Relaxed structures from a DFT study of an O vacancy near the interface of SiO2 on Si(001)

They can include metastable forms and reference structures, such as a clean host or a free molecule. Learned potentials proposed many of the starting structures, and made any amorphous part.

A periodic cell (H6O85Si166), relaxed in HSE06:
257
Lattice="12.1738 0 0 0 12.1738 0 -0.3008 0.1299 29.8115" pbc="T T T"
O 0.965 8.367 0.019
O 5.988 6.118 0.107
O 3.855 1.385 0.23
Si 2.461 8.977 0.417
O 10.473 10.22 0.448
Si 2.307 0.932 0.577
Si 4.507 5.572 0.629
Si 11.71 7.745 0.629
Si 7.171 10.614 0.556
Si 5.349 1.902 0.682
Si 7.468 6.682 0.666
Si 11.941 3.953 0.754
O 9.835 0.429 0.871
Si 9.593 3.348 0.891
Si 2.355 10.997 1.714
Si 3.531 7.359 1.816
Si 6.157 0.075 1.919
Si 7.219 8.656 1.91
Si 10.915 9.523 1.889
Si 1.152 2.465 1.956
Si 4.871 3.744 2.035
Si 8.438 5.025 2.02
Si 12.106 5.928 1.978
Si 9.677 1.425 2.163
Si 5.344 8.046 3.222
Si 0.533 10.443 3.172
Si 4.215 11.569 3.153
Si 2.967 3.163 3.302
Si 1.779 6.669 3.254
Si 9.059 9.141 3.307
Si 7.844 0.704 3.416
Si 11.598 1.788 3.415
Si 6.674 4.313 3.391
Si 10.265 5.587 3.385
Si 1.141 8.571 4.543
Si 3.578 1.24 4.553
Si 6.014 6.208 4.621
Si 4.774 9.818 4.638
Si 10.893 3.69 4.667
Si 2.39 4.938 4.707
Si 9.669 7.384 4.742
Si 8.465 10.987 4.669
Si -0.032 12.136 4.721
Si 7.235 2.503 4.765
Si 1.804 0.631 6.007
Si 5.362 1.855 6.007
Si 0.54 4.316 6.024
Si 4.223 5.556 6.025
Si 7.82 6.763 6.042
Si 11.537 7.992 6.015
Si 2.945 9.176 5.973
Si 6.618 10.387 6.011
Si 10.281 11.576 6.048
Si 9.087 3.091 6.065
Si 6.004 0.041 7.373
Si 9.685 1.249 7.393
Si 1.161 2.472 7.358
Si 4.797 3.697 7.366
Si 8.447 4.925 7.396
Si -0.058 6.145 7.374
Si 3.583 7.371 7.374
Si 7.222 8.576 7.407
Si 10.896 9.773 7.418
Si 2.372 10.987 7.376
Si 7.839 0.654 8.73
Si 11.512 1.872 8.735
Si 2.976 3.094 8.728
Si 6.619 4.29 8.745
Si 10.287 5.534 8.738
Si 1.766 6.736 8.738
Si 4.188 11.59 8.742
Si 5.404 7.954 8.764
Si 9.059 9.158 8.77
Si 0.547 10.409 8.756
Si -0.064 0.068 10.113
Si 3.575 1.26 10.087
Si 7.245 2.476 10.106
Si 10.911 3.705 10.099
Si 2.386 4.909 10.105
Si 6.001 6.105 10.126
Si 9.653 7.314 10.129
Si 1.137 8.557 10.087
Si 4.796 9.78 10.114
Si 8.446 11.011 10.097
Si 5.404 1.86 11.443
Si 2.96 9.142 11.442
Si 1.758 0.671 11.477
Si 9.075 3.112 11.46
Si 0.58 4.284 11.467
Si 4.183 5.503 11.515
Si 7.83 6.685 11.503
Si 11.493 7.934 11.455
Si 6.621 10.41 11.459
Si 10.269 11.636 11.453
Si 6.007 0.064 12.828
Si 9.685 1.305 12.82
Si -0.021 6.107 12.807
Si 7.198 8.556 12.778
Si 10.842 9.776 12.765
Si 2.338 10.967 12.764
Si 1.195 2.489 12.891
Si 4.815 3.647 12.851
Si 8.458 4.868 12.916
Si 3.543 7.348 12.857
Si 8.997 9.205 14.112
Si 0.509 10.324 14.093
Si 4.145 11.566 14.124
Si 7.837 0.758 14.17
Si 11.504 1.898 14.209
Si 10.37 5.509 14.185
Si 5.389 7.983 14.162
Si 3.056 3.018 14.29
Si 6.591 4.228 14.28
Si 1.746 6.691 14.257
Si 9.725 7.404 15.423
Si 8.377 11.069 15.438
Si -0.096 12.149 15.425
Si 5.994 6.167 15.49
Si 4.782 9.795 15.533
Si 3.587 1.104 15.63
Si 10.938 3.705 15.636
Si 2.504 4.886 15.623
Si 1.058 8.541 15.563
Si 7.154 2.401 15.764
Si 7.96 6.595 16.658
Si 10.291 11.415 16.729
Si 1.772 0.106 16.823
Si 2.845 9.361 16.807
Si 6.441 10.935 16.773
Si 8.91 3.56 16.897
Si 11.254 8.435 16.891
Si 5.525 1.053 17.011
Si 0.688 4.287 16.962
Si 4.321 5.576 17.011
O 8.335 5.077 17.143
O 10.749 9.935 17.255
O 2.333 10.824 17.314
O 0.384 5.738 17.629
H 4.811 4.353 17.714
H 10.05 0.117 17.905
O 7.86 7.636 17.911
O 3.104 8.431 18.143
O 1.257 0.744 18.231
O 1.034 3.317 18.234
O 6.88 10.157 18.162
O 9.268 3.091 18.426
O 11.32 7.794 18.392
Si 4.165 7.305 18.648
Si 7.042 8.685 18.819
Si 11.715 6.315 18.876
O 5.559 8.066 18.978
Si 1.547 2.058 19.109
O 10.407 5.415 19.105
Si 4.585 1.32 19.233
O 3.162 2.149 19.32
Si 9.659 4.094 19.645
O 4.312 11.986 19.806
O 3.71 6.717 20.113
O 5.64 2.071 20.211
O 0.465 6.34 20.182
O 7.852 8.848 20.204
O 8.341 4.583 20.413
O 0.708 1.933 20.498
O 10.668 3.313 20.6
H 2.116 10.968 20.581
O 6.037 5.716 20.821
Si 3.443 11.363 21.05
H 2.409 7.911 21.13
O 7.998 1.451 21.236
Si 11.482 2.127 21.302
O 8.676 11.129 21.298
O 10.548 0.797 21.354
Si 4.657 6.336 21.391
Si 7.238 4.901 21.523
Si 6.525 2.009 21.564
Si 8.102 9.653 21.585
Si 0.534 6.916 21.685
O 4.191 10.083 21.69
Si 9.058 0.406 21.869
O 1.78 7.924 21.855
O 11.337 7.704 21.989
O 6.67 3.514 22.134
O 3.311 0.337 22.186
O 4.983 7.665 22.234
O 3.925 5.208 22.281
O 6.691 9.724 22.343
O 9.165 8.954 22.558
Si 5.188 9.222 22.609
O 5.814 1.06 22.675
O 0.629 5.649 22.684
O 7.801 5.82 22.729
O 11.728 2.572 22.842
Si 4.28 1.119 23.208
O 3.862 2.668 23.171
Si 10.413 8.191 23.205
O 9.864 4.398 23.3
O 8.899 0.49 23.493
Si 3.805 4.22 23.557
Si 8.941 5.602 23.853
Si 10.923 3.392 23.986
O 9.83 6.93 24.04
O 2.367 4.436 24.238
Si 0.987 5.244 24.198
O 11.316 9.081 24.223
O 4.944 9.438 24.201
O 4.964 4.559 24.642
O 11.11 0.116 24.683
O 4.162 0.424 24.669
O -0.166 4.271 24.805
Si 9.67 0.839 24.887
O 1.595 12.019 24.947
O 10.046 2.426 24.956
O 1.131 6.586 25.066
O 4.747 7.095 25.152
O 8.303 5.195 25.263
Si 5.397 8.539 25.473
O 7.022 8.553 25.644
Si 0.162 12.091 25.694
Si 2.999 12.259 25.736
Si 4.873 5.645 25.838
Si 11.201 9.297 25.833
O 9.606 9.355 26.052
O -0.19 10.634 26.353
Si 1.101 7.301 26.507
O 2.241 8.447 26.546
O 11.843 8.046 26.644
Si 8.086 9.353 26.578
O 7.616 10.906 26.589
O 0.272 1.243 26.66
O 2.864 1.366 26.723
O 3.609 5.228 26.733
Si 7.688 5.197 26.742
O 6.193 5.794 26.742
O 3.188 10.973 26.685
O 4.779 9.024 26.89
Si 8.496 12.241 26.931
O 7.444 3.693 27.23
Si 3.266 9.47 27.257
O 7.489 1.177 27.539
Si 1.538 1.887 27.497
O 1.349 6.15 27.634
O 1.74 3.506 27.657
O 8.666 6.062 27.7
Si 2.462 4.969 27.828
O 8.153 8.658 28.042
O 9.426 11.799 28.208
Si 7.366 2.563 28.359
Si 8.704 7.298 28.772
O 1.299 1.178 28.929
O 2.994 9.42 28.85
O 5.976 2.485 29.205
H -0.144 4.308 29.152
H 6.029 10.528 29.161
O 8.615 2.886 29.32
O 3.195 5.149 29.262
O 10.236 7.519 29.319
Si 9.111 11.468 29.782

A periodic cell (H12O171Si332), relaxed in HSE06:
515
Lattice="12.1738 12.1738 0 -12.1738 12.1738 0 -0.3008 0.1299 29.8115" pbc="T T T"
O 0.97 8.349 0.017
O 0.962 20.519 0.038
O 5.988 6.098 0.128
Si 9.37 11.276 0.132
O 5.977 18.273 0.115
O -8.34 13.545 0.233
O 3.841 13.56 0.252
Si 2.463 8.968 0.414
O -1.705 10.2 0.447
Si 2.457 21.135 0.425
O -1.736 22.31 0.52
Si 4.502 5.561 0.641
Si -0.462 7.724 0.626
Si -5.007 10.597 0.556
Si -9.892 13.097 0.566
Si 2.293 13.104 0.583
Si 4.492 17.742 0.639
Si -4.709 6.656 0.664
Si 7.132 10.585 0.657
Si -6.843 14.057 0.682
Si 5.317 14.106 0.724
Si -4.706 18.823 0.702
Si -0.452 19.878 0.662
Si -0.252 3.932 0.761
Si -0.248 16.106 0.762
Si -2.594 3.311 0.93
O -2.342 12.584 0.876
Si -2.599 15.506 0.893
O 9.865 12.524 1.013
Si -9.837 10.987 1.709
Si 2.343 10.99 1.712
Si 3.525 7.349 1.824
Si 3.525 19.526 1.832
Si -4.957 8.635 1.906
Si -1.263 9.502 1.887
Si -6.031 12.231 1.917
Si 1.136 2.448 1.963
Si -3.75 5.005 2.034
Si -0.076 5.911 1.982
Si 7.209 8.613 1.962
Si 6.132 12.266 1.954
Si 1.135 14.623 1.968
Si -7.315 15.899 2.04
Si -0.064 18.066 2.006
Si -1.258 21.631 1.953
Si 4.834 15.93 2.076
Si -3.746 17.169 2.052
Si -2.511 13.584 2.165
Si 9.673 13.588 2.241
Si -6.831 8.036 3.228
Si 0.524 10.429 3.171
Si -7.974 11.557 3.151
Si 4.192 11.569 3.169
Si 0.53 22.601 3.191
Si 2.954 3.148 3.306
Si 1.77 6.655 3.258
Si 5.327 8.019 3.251
Si -3.121 9.126 3.306
Si 2.936 15.331 3.329
Si 1.777 18.829 3.274
Si -1.918 5.576 3.391
Si 9.048 9.108 3.355
Si -4.344 12.863 3.416
Si -0.594 13.949 3.425
Si -5.518 16.464 3.408
Si 6.658 16.482 3.41
Si -1.914 17.743 3.405
Si -0.572 1.79 3.457
Si 7.821 12.875 3.459
Si 1.133 8.559 4.545
Si -6.168 6.203 4.635
Si 5.999 6.183 4.641
Si -7.41 9.809 4.638
Si 4.761 9.81 4.646
Si -8.606 13.4 4.557
Si 3.558 13.408 4.572
Si 1.137 20.732 4.56
Si -1.287 3.692 4.69
Si 2.38 4.924 4.711
Si -2.512 7.374 4.747
Si -3.719 10.973 4.668
Si 8.452 10.974 4.691
Si -0.044 12.121 4.723
Si -1.291 15.848 4.683
Si 2.375 17.104 4.733
Si -0.036 24.296 4.739
Si -4.951 14.655 4.775
Si 7.216 14.678 4.793
Si -2.513 19.529 4.776
Si 0.535 4.313 6.039
Si 4.208 5.537 6.038
Si -0.644 7.983 6.018
Si 2.934 9.166 5.979
Si -5.567 10.378 6.012
Si 6.603 10.375 6.026
Si -1.904 11.564 6.049
Si -10.374 12.793 6.019
Si 1.785 12.795 6.018
Si -6.825 14.014 6.014
Si 5.344 14.024 6.025
Si 0.525 16.481 6.043
Si 4.216 17.721 6.038
Si -0.642 20.154 6.032
Si 2.942 21.338 5.983
Si -3.096 3.087 6.08
Si -4.36 6.757 6.052
Si 10.272 11.567 6.061
Si -3.099 15.25 6.074
Si -4.369 18.915 6.063
Si 1.153 2.463 7.364
Si -3.735 4.92 7.407
Si -0.065 6.143 7.383
Si 3.573 7.36 7.379
Si -4.961 8.57 7.41
Si 7.211 8.563 7.416
Si -1.287 9.764 7.419
Si -9.806 10.975 7.385
Si 2.361 10.977 7.381
Si -6.18 12.202 7.378
Si 5.992 12.208 7.382
Si -2.498 13.41 7.397
Si 9.676 13.416 7.402
Si 1.149 14.637 7.369
Si -7.389 15.855 7.375
Si 4.786 15.865 7.38
Si -3.738 17.08 7.409
Si -0.069 18.31 7.391
Si 3.576 19.535 7.385
Si -1.287 21.937 7.428
Si -0.67 1.865 8.741
Si -1.893 5.529 8.744
Si 1.758 6.731 8.745
Si -7.993 11.579 8.75
Si 4.176 11.584 8.746
Si -4.345 12.818 8.732
Si 7.829 12.821 8.736
Si -0.674 14.038 8.742
Si -9.208 15.257 8.736
Si 2.964 15.261 8.736
Si -1.899 17.699 8.748
Si 1.758 18.902 8.747
Si -6.777 7.946 8.77
Si 5.393 7.944 8.77
Si -3.123 9.151 8.771
Si 0.536 10.402 8.759
Si -5.568 16.451 8.753
Si 6.61 16.457 8.753
Si -3.126 21.322 8.777
Si 0.539 22.575 8.761
Si -1.271 3.699 10.102
Si 2.377 4.902 10.108
Si -2.53 7.31 10.13
Si 1.128 8.553 10.089
Si -7.385 9.77 10.119
Si 4.787 9.774 10.113
Si -3.734 11.004 10.097
Si 8.437 11.003 10.101
Si -12.246 12.234 10.116
Si -0.072 12.235 10.116
Si -8.609 13.424 10.091
Si 3.566 13.429 10.09
Si -4.938 14.638 10.109
Si 7.237 14.642 10.112
Si -1.273 15.87 10.105
Si 2.376 17.076 10.11
Si -6.182 18.269 10.129
Si 5.992 18.272 10.132
Si -2.532 19.48 10.136
Si 1.126 20.725 10.091
Si 2.952 9.142 11.439
Si -6.778 14.024 11.442
Si 5.396 14.027 11.446
Si 2.95 21.309 11.444
Si -3.106 3.107 11.462
Si 0.572 4.277 11.469
Si 4.174 5.497 11.515
Si -4.352 6.679 11.503
Si -0.691 7.931 11.452
Si -5.558 10.402 11.458
Si 6.61 10.403 11.461
Si -1.913 11.633 11.453
Si 10.261 11.63 11.454
Si -10.426 12.836 11.48
Si 1.749 12.842 11.478
Si -3.109 15.279 11.462
Si 0.571 16.452 11.47
Si 4.172 17.67 11.518
Si -4.355 18.852 11.507
Si -0.691 20.102 11.458
Si -0.032 6.105 12.801
Si 3.538 7.35 12.848
Si -4.982 8.55 12.777
Si 7.188 8.551 12.78
Si -1.339 9.772 12.761
Si -9.844 10.959 12.766
Si 2.333 10.966 12.76
Si -6.172 12.23 12.823
Si 5.997 12.23 12.829
Si -2.494 13.475 12.819
Si 9.678 13.473 12.819
Si -7.365 15.814 12.846
Si -0.03 18.275 12.808
Si -1.34 21.943 12.765
Si 1.186 2.483 12.89
Si -3.724 4.865 12.915
Si 1.187 14.661 12.891
Si 4.805 15.816 12.851
Si -3.726 17.035 12.917
Si 3.529 19.516 12.856
Si -3.182 9.201 14.108
Si 8.988 9.202 14.111
Si 0.502 10.328 14.082
Si -8.031 11.558 14.117
Si 4.136 11.56 14.126
Si 0.501 22.489 14.093
Si -0.679 1.894 14.208
Si -1.814 5.51 14.181
Si 1.739 6.7 14.237
Si -6.797 7.98 14.152
Si 5.379 7.979 14.162
Si -4.344 12.928 14.162
Si 7.829 12.926 14.164
Si -0.677 14.077 14.208
Si -1.814 17.679 14.182
Si -9.122 15.189 14.282
Si 3.048 15.187 14.291
Si -5.593 16.394 14.28
Si 6.58 16.401 14.277
Si 1.736 18.856 14.259
Si -2.453 7.406 15.423
Si -3.805 11.065 15.427
Si 8.372 11.068 15.437
Si -0.103 12.152 15.414
Si -2.459 19.573 15.417
Si -0.1 24.318 15.421
Si -6.193 6.17 15.481
Si 1.057 8.547 15.546
Si -7.399 9.787 15.527
Si 4.774 9.79 15.535
Si -6.192 18.333 15.487
Si -1.249 3.706 15.629
Si 2.502 4.898 15.591
Si -8.579 13.274 15.617
Si 3.576 13.272 15.63
Si -1.244 15.883 15.638
Si 2.497 17.052 15.625
Si 1.049 20.706 15.564
Si -5.021 14.568 15.758
Si 7.139 14.568 15.751
Si -4.229 6.603 16.647
Si -4.224 18.759 16.647
Si -1.894 11.429 16.714
Si 10.288 11.413 16.727
Si -9.334 9.35 16.804
Si 2.835 9.358 16.807
Si -5.736 10.925 16.761
Si 6.435 10.934 16.768
Si -10.389 12.273 16.798
Si 1.759 12.275 16.82
Si -3.288 3.562 16.878
Si 0.688 4.31 16.92
Si -0.917 8.457 16.872
Si -3.272 15.729 16.898
Si -0.932 20.604 16.887
Si 4.304 5.572 17.005
Si -6.64 13.213 16.998
Si 5.516 13.224 17.004
Si 0.679 16.464 16.965
Si 4.316 17.749 17.009
O -3.878 5.074 17.11
O -3.85 17.244 17.142
O -1.431 9.951 17.238
O -9.842 10.817 17.303
O 2.321 10.82 17.314
O -1.433 22.104 17.252
O 0.381 5.754 17.6
O 0.403 17.919 17.636
H -7.389 16.518 17.705
H 4.813 16.527 17.71
O -4.323 7.633 17.909
H -2.138 12.308 17.887
H 10.047 12.289 17.903
O -4.323 19.808 17.892
O 3.083 8.422 18.142
O 3.099 20.6 18.144
O 1.086 3.336 18.168
O -5.302 10.154 18.155
O 6.879 10.159 18.159
O -10.882 12.932 18.202
O 1.23 12.912 18.224
O 0.998 15.486 18.237
O -2.951 3.117 18.418
O -0.821 7.835 18.377
O -2.923 15.257 18.428
O -0.873 19.961 18.387
Si 4.152 7.301 18.642
Si 4.16 19.473 18.649
Si -0.473 6.338 18.836
Si -5.139 8.685 18.816
Si 7.033 8.68 18.8
O 5.546 8.069 18.948
Si -0.46 18.487 18.874
Si 1.603 2.087 19.046
O -1.821 5.48 19
O -6.621 8.063 18.981
Si 1.525 14.225 19.101
O -1.755 17.565 19.086
Si -7.557 13.488 19.22
Si 4.564 13.503 19.218
O -8.96 14.348 19.27
O 3.14 14.324 19.288
Si -2.524 4.158 19.593
Si -2.507 16.254 19.643
O -7.862 11.997 19.82
O 4.304 11.997 19.803
O 3.722 6.725 20.122
O 3.709 18.881 20.112
O 0.414 6.318 20.163
O 7.839 8.824 20.188
O -4.329 8.856 20.2
O -6.498 14.232 20.197
O 5.589 14.285 20.2
O 0.446 18.529 20.192
O 0.769 1.984 20.43
O -3.801 4.638 20.429
O -3.804 16.762 20.43
O -1.434 3.417 20.488
O 0.711 14.092 20.503
H -10.046 10.982 20.627
H 2.11 10.975 20.581
O -1.499 15.467 20.592
O -6.099 17.917 20.791
O 6.036 17.878 20.833
Si 3.436 11.369 21.048
H 2.405 7.956 21.063
Si -8.714 11.378 21.078
O 10.568 13.054 21.126
O 7.957 13.587 21.081
H 2.401 20.09 21.133
Si -0.653 2.199 21.168
O 8.751 11.116 21.161
O -3.547 11.16 21.277
O -4.14 13.671 21.257
Si -0.687 14.289 21.308
Si 4.703 6.36 21.382
O -1.614 12.953 21.367
Si 4.654 18.504 21.393
Si -4.925 4.906 21.533
Si 8.114 9.68 21.532
Si 6.522 14.176 21.516
Si -4.923 17.088 21.52
Si 0.544 6.939 21.643
Si -4.071 9.667 21.575
Si -5.629 14.196 21.561
O 1.708 8.05 21.718
O -7.956 10.099 21.711
O 4.185 10.088 21.687
Si 9.102 12.603 21.658
Si 0.519 19.108 21.693
Si -3.114 12.585 21.875
O 1.769 20.112 21.856
O -0.849 7.631 22.044
O -0.845 19.903 22.006
O -5.52 15.707 22.12
O 6.724 15.664 22.113
O -7.2 7.664 22.232
O 5.045 7.696 22.209
O -8.833 12.525 22.218
O 3.311 12.511 22.19
O 4.006 5.23 22.297
O 6.701 9.821 22.286
O 3.918 17.382 22.286
O -5.464 9.693 22.37
O -2.958 9.007 22.517
O -3.033 21.148 22.538
O 0.806 5.685 22.627
Si -6.976 9.213 22.623
Si 5.223 9.257 22.586
O 5.817 13.244 22.646
O -0.408 2.646 22.702
O -6.327 13.242 22.674
O 0.616 17.836 22.688
O -4.383 17.991 22.749
O -4.405 5.813 22.768
O -0.447 14.749 22.843
O -2.213 4.558 23.203
Si -1.765 8.211 23.222
Si -7.853 13.304 23.232
Si 4.286 13.3 23.198
O 3.843 14.844 23.158
O -8.265 14.857 23.193
Si -1.792 20.389 23.204
O 9.031 12.723 23.272
O -2.306 16.584 23.3
O -3.268 12.643 23.5
Si 3.89 4.237 23.57
Si 3.789 16.391 23.558
Si -1.169 3.506 23.84
Si -3.225 5.635 23.858
Si -3.233 17.78 23.864
Si -1.254 15.569 23.987
O -2.367 19.125 24.04
O -2.432 7.016 24.093
Si 1.093 5.298 24.157
O -0.846 9.1 24.224
O -7.225 9.413 24.218
O 4.99 9.439 24.184
O 2.359 16.634 24.247
Si 0.973 17.436 24.203
O -0.926 21.301 24.229
O 2.466 4.49 24.268
O 11.294 12.412 24.473
Si 9.85 13.115 24.597
O 4.956 16.697 24.642
O -0.079 4.32 24.707
O -1.053 12.295 24.691
O -7.95 12.614 24.698
O 4.177 12.617 24.668
O -7.125 16.735 24.66
O -2.061 2.524 24.754
O -0.171 16.451 24.808
Si -2.499 13.006 24.891
O -2.135 14.599 24.949
O 1.177 6.641 25.03
O -10.494 11.984 24.971
O 1.613 12.029 24.957
O 1.097 18.787 25.063
O 4.75 7.09 25.156
O 4.8 19.23 25.159
O -3.8 5.111 25.264
O -3.838 17.361 25.287
Si -6.753 8.51 25.481
Si 5.41 8.533 25.463
O -5.13 8.537 25.639
O 7.032 8.515 25.64
Si -11.966 12.142 25.621
Si 0.177 12.101 25.7
Si 3.017 12.281 25.742
Si -0.953 9.309 25.836
Si -9.107 12.256 25.77
Si 4.899 17.778 25.843
Si -1.02 21.531 25.837
Si 4.919 5.648 25.854
O 9.069 12.632 25.901
O -2.546 9.368 26.066
O -2.609 21.577 26.108
O -0.268 22.904 26.293
O -0.17 10.644 26.36
Si 1.132 7.324 26.486
O 2.254 8.484 26.537
Si 1.093 19.521 26.497
O 2.246 20.656 26.523
O 0.311 1.285 26.599
O -0.309 8.05 26.634
Si -4.069 9.332 26.581
Si 8.051 9.288 26.642
O -4.552 10.882 26.606
O -0.326 20.297 26.64
Si -4.439 5.103 26.738
O -8.898 10.977 26.726
O 3.216 11.002 26.701
O 0.281 13.433 26.659
O 2.872 13.566 26.724
O 3.628 17.407 26.748
O 6.236 17.866 26.727
O 3.666 5.211 26.753
O 7.457 10.784 26.819
O -9.272 13.538 26.751
Si -4.466 17.337 26.761
O -5.935 17.997 26.756
O -7.377 8.973 26.905
O 4.79 9.032 26.875
Si -3.677 12.222 26.938
Si 8.288 12.118 27.194
O -4.771 15.829 27.208
O 7.505 15.764 27.233
Si -8.88 9.459 27.267
Si 3.285 9.491 27.258
Si -10.617 14.072 27.482
Si 1.543 14.083 27.496
O 1.76 3.516 27.645
O 1.387 6.159 27.595
O -4.691 13.322 27.552
O 1.732 15.706 27.649
O 1.357 18.362 27.617
O -3.492 5.992 27.71
Si 2.489 4.972 27.819
O 7.297 13.245 27.767
Si 2.458 17.167 27.824
O -3.47 18.127 27.764
O -4.006 8.604 28.029
O -4.025 20.703 28.064
O -2.741 11.787 28.214
O 9.322 11.736 28.375
Si -4.83 14.715 28.357
Si 7.314 14.714 28.433
Si -3.462 7.246 28.765
Si -3.448 19.38 28.818
O -9.18 9.387 28.855
O 3.004 9.419 28.851
O -10.893 13.364 28.912
O 1.299 13.374 28.929
H -0.166 4.281 29.158
H -6.144 10.51 29.158
H 6.038 10.502 29.231
O -6.22 14.636 29.202
H -0.151 16.475 29.165
O 3.191 5.154 29.268
O -1.933 7.482 29.317
O 5.92 14.789 29.271
O -3.586 15.061 29.319
O 3.174 17.337 29.27
O 8.582 14.991 29.385
O -1.92 19.635 29.353
Si -3.065 11.452 29.785
